Relaxed structures: R-3m Sb(0001) on Fm-3m TiN(100)

5 cells of Sb(0001) on 9 of TiN(100), with [1-210] along [001]; the film is strained by +1.6% and −2.2% in the plane and +0.4% along its normal. The learned potential PET-MAD placed the film on the substrate, for up to three pairs of terminations. DFT then relaxed up to 6 Å on each side of the interface, with the rest of the substrate held and the rest of the film rigid, and the same atoms of each slab alone.

The interface (N54Sb40Ti54), relaxed in r2SCAN+rVV10:
148
Lattice="2.9929 2.9929 0 -14.9645 11.9716 0 0 0 40.32" pbc="T T F"
N 0.001 0 6.922
N -2.991 2.993 6.922
N 0.001 2.993 6.922
N -5.984 5.985 6.922
N -2.991 5.985 6.922
N -8.977 8.978 6.922
N -5.984 8.978 6.922
N -11.97 11.971 6.922
N -8.977 11.971 6.922
Ti -1.496 1.494 7.104
Ti 1.497 1.494 7.104
Ti -4.489 4.487 7.104
Ti -1.496 4.487 7.104
Ti -7.482 7.48 7.104
Ti -4.489 7.48 7.104
Ti -10.475 10.473 7.104
Ti -7.482 10.473 7.104
Ti -10.475 13.466 7.104
N -1.497 1.495 9.085
N 1.496 1.495 9.085
Ti -2.995 2.991 9.105
Ti -0.002 2.991 9.105
Ti 2.991 2.991 9.105
N -4.49 4.488 9.085
N -1.497 4.488 9.085
Ti -5.988 5.984 9.105
Ti -2.995 5.984 9.105
N -7.482 7.481 9.085
N -4.49 7.481 9.085
Ti -8.981 8.977 9.105
Ti -5.988 8.977 9.105
N -10.475 10.473 9.085
N -7.482 10.473 9.085
Ti -11.974 11.97 9.105
Ti -8.981 11.97 9.105
N -10.475 13.466 9.085
Ti -1.499 1.496 11.185
Ti 1.494 1.496 11.185
N -2.993 2.992 11.215
N 0 2.992 11.215
N 2.992 2.992 11.215
Ti -4.492 4.489 11.185
Ti -1.499 4.489 11.185
N -5.986 5.984 11.215
N -2.993 5.984 11.215
Ti -7.485 7.482 11.185
Ti -4.492 7.482 11.185
N -8.979 8.977 11.215
N -5.986 8.977 11.215
Ti -10.478 10.475 11.185
Ti -7.485 10.475 11.185
N -11.972 11.97 11.215
N -8.979 11.97 11.215
Ti -10.478 13.468 11.185
N -1.498 1.496 13.277
N 1.494 1.496 13.286
Ti -2.993 2.991 13.338
Ti -0.002 2.993 13.329
Ti 2.99 2.994 13.331
N -4.492 4.49 13.3
N -1.499 4.49 13.291
Ti -5.991 5.988 13.34
Ti -2.996 5.986 13.345
N -7.485 7.482 13.282
N -4.492 7.482 13.296
Ti -8.98 8.978 13.33
Ti -5.987 8.978 13.331
N -10.477 10.475 13.294
N -7.484 10.475 13.283
Ti -11.976 11.973 13.338
Ti -8.979 11.97 13.338
N -10.478 13.468 13.295
Ti -1.503 1.501 15.382
N -0.003 2.994 15.432
Ti -4.499 4.497 15.436
Ti -1.513 4.503 15.41
Ti -7.478 7.475 15.39
Ti -4.475 7.465 15.424
N -8.986 8.983 15.436
N -5.989 8.979 15.433
Ti -10.496 10.493 15.42
Ti -7.5 10.49 15.391
Ti -10.459 13.45 15.423
Ti -13.459 13.456 15.4
N -11.969 14.959 15.438
N -3.002 2.999 15.454
N -5.985 5.983 15.455
N -2.996 5.986 15.465
N -11.973 11.971 15.451
N -8.984 11.974 15.457
Ti 0 2.991 17.417
Ti 2.983 3 17.42
Ti -8.98 8.978 17.413
Ti -5.997 8.987 17.413
N -1.488 1.486 17.474
N 1.481 1.51 17.54
Ti -2.98 2.977 17.452
N -1.486 4.476 17.548
Ti -6.011 6.008 17.492
Ti -2.988 5.978 17.517
N -7.508 7.506 17.503
N -7.468 10.458 17.508
Ti -11.984 11.981 17.504
Ti -8.967 11.957 17.505
N -4.494 4.491 17.569
N -4.502 7.492 17.555
N -10.476 10.473 17.554
N -10.485 13.475 17.551
Sb -6.747 6.734 20.428
Sb -1.676 1.656 20.514
Sb -8.302 11.274 20.451
Sb -12.282 12.266 20.498
Sb -2.744 5.723 20.588
Sb -6.331 9.31 21.706
Sb -11.787 14.761 21.889
Sb -1.002 3.976 22.131
Sb -5.115 5.099 22.132
Sb -10.586 10.565 22.085
Sb 0.753 2.224 24.317
Sb -3.435 3.42 24.331
Sb -4.654 7.633 24.297
Sb -8.819 8.805 24.308
Sb -10.04 13.018 24.304
Sb -1.672 1.655 25.83
Sb -2.869 5.845 25.83
Sb -7.059 7.042 25.83
Sb -8.256 11.232 25.83
Sb -12.446 12.429 25.83
Sb -1.064 4.041 28.1
Sb -5.254 5.238 28.1
Sb -6.451 9.428 28.1
Sb -10.641 10.626 28.1
Sb -11.838 14.816 28.1
Sb 0.713 2.264 29.595
Sb -3.477 3.461 29.595
Sb -4.674 7.651 29.595
Sb -8.864 8.848 29.595
Sb -10.061 13.038 29.595
Sb -1.724 1.705 31.928
Sb -2.921 5.895 31.928
Sb -7.111 7.092 31.928
Sb -8.308 11.282 31.928
Sb -12.498 12.479 31.928
Sb -1.145 4.119 33.436
Sb -5.335 5.316 33.436
Sb -6.532 9.506 33.436
Sb -10.722 10.703 33.436
Sb -11.919 14.893 33.436

The strained slab of R-3m Sb(0001) alone (Sb40), relaxed in r2SCAN+rVV10:
40
Lattice="2.9929 2.9929 0 -14.9645 11.9716 0 0 0 26.88" pbc="T T F"
Sb -1.577 1.559 6.93
Sb -2.774 5.75 6.93
Sb -6.964 6.947 6.93
Sb -8.161 11.137 6.93
Sb -12.351 12.334 6.93
Sb -0.994 3.971 8.455
Sb -5.184 5.168 8.455
Sb -6.381 9.358 8.455
Sb -10.571 10.555 8.455
Sb -11.768 14.745 8.455
Sb 0.745 2.228 10.794
Sb -3.445 3.425 10.794
Sb -4.642 7.615 10.794
Sb -8.832 8.812 10.794
Sb -10.029 13.002 10.794
Sb -1.671 1.651 12.31
Sb -2.868 5.841 12.31
Sb -7.058 7.038 12.31
Sb -8.256 11.228 12.31
Sb -12.446 12.425 12.31
Sb -1.063 4.038 14.579
Sb -5.253 5.235 14.579
Sb -6.45 9.425 14.579
Sb -10.64 10.622 14.579
Sb -11.837 14.812 14.579
Sb 0.714 2.26 16.075
Sb -3.476 3.457 16.075
Sb -4.673 7.647 16.075
Sb -8.863 8.844 16.075
Sb -10.06 13.034 16.075
Sb -1.723 1.701 18.408
Sb -2.92 5.891 18.408
Sb -7.11 7.088 18.408
Sb -8.307 11.278 18.408
Sb -12.497 12.476 18.408
Sb -1.144 4.115 19.915
Sb -5.334 5.312 19.915
Sb -6.531 9.502 19.915
Sb -10.722 10.7 19.915
Sb -11.919 14.89 19.915
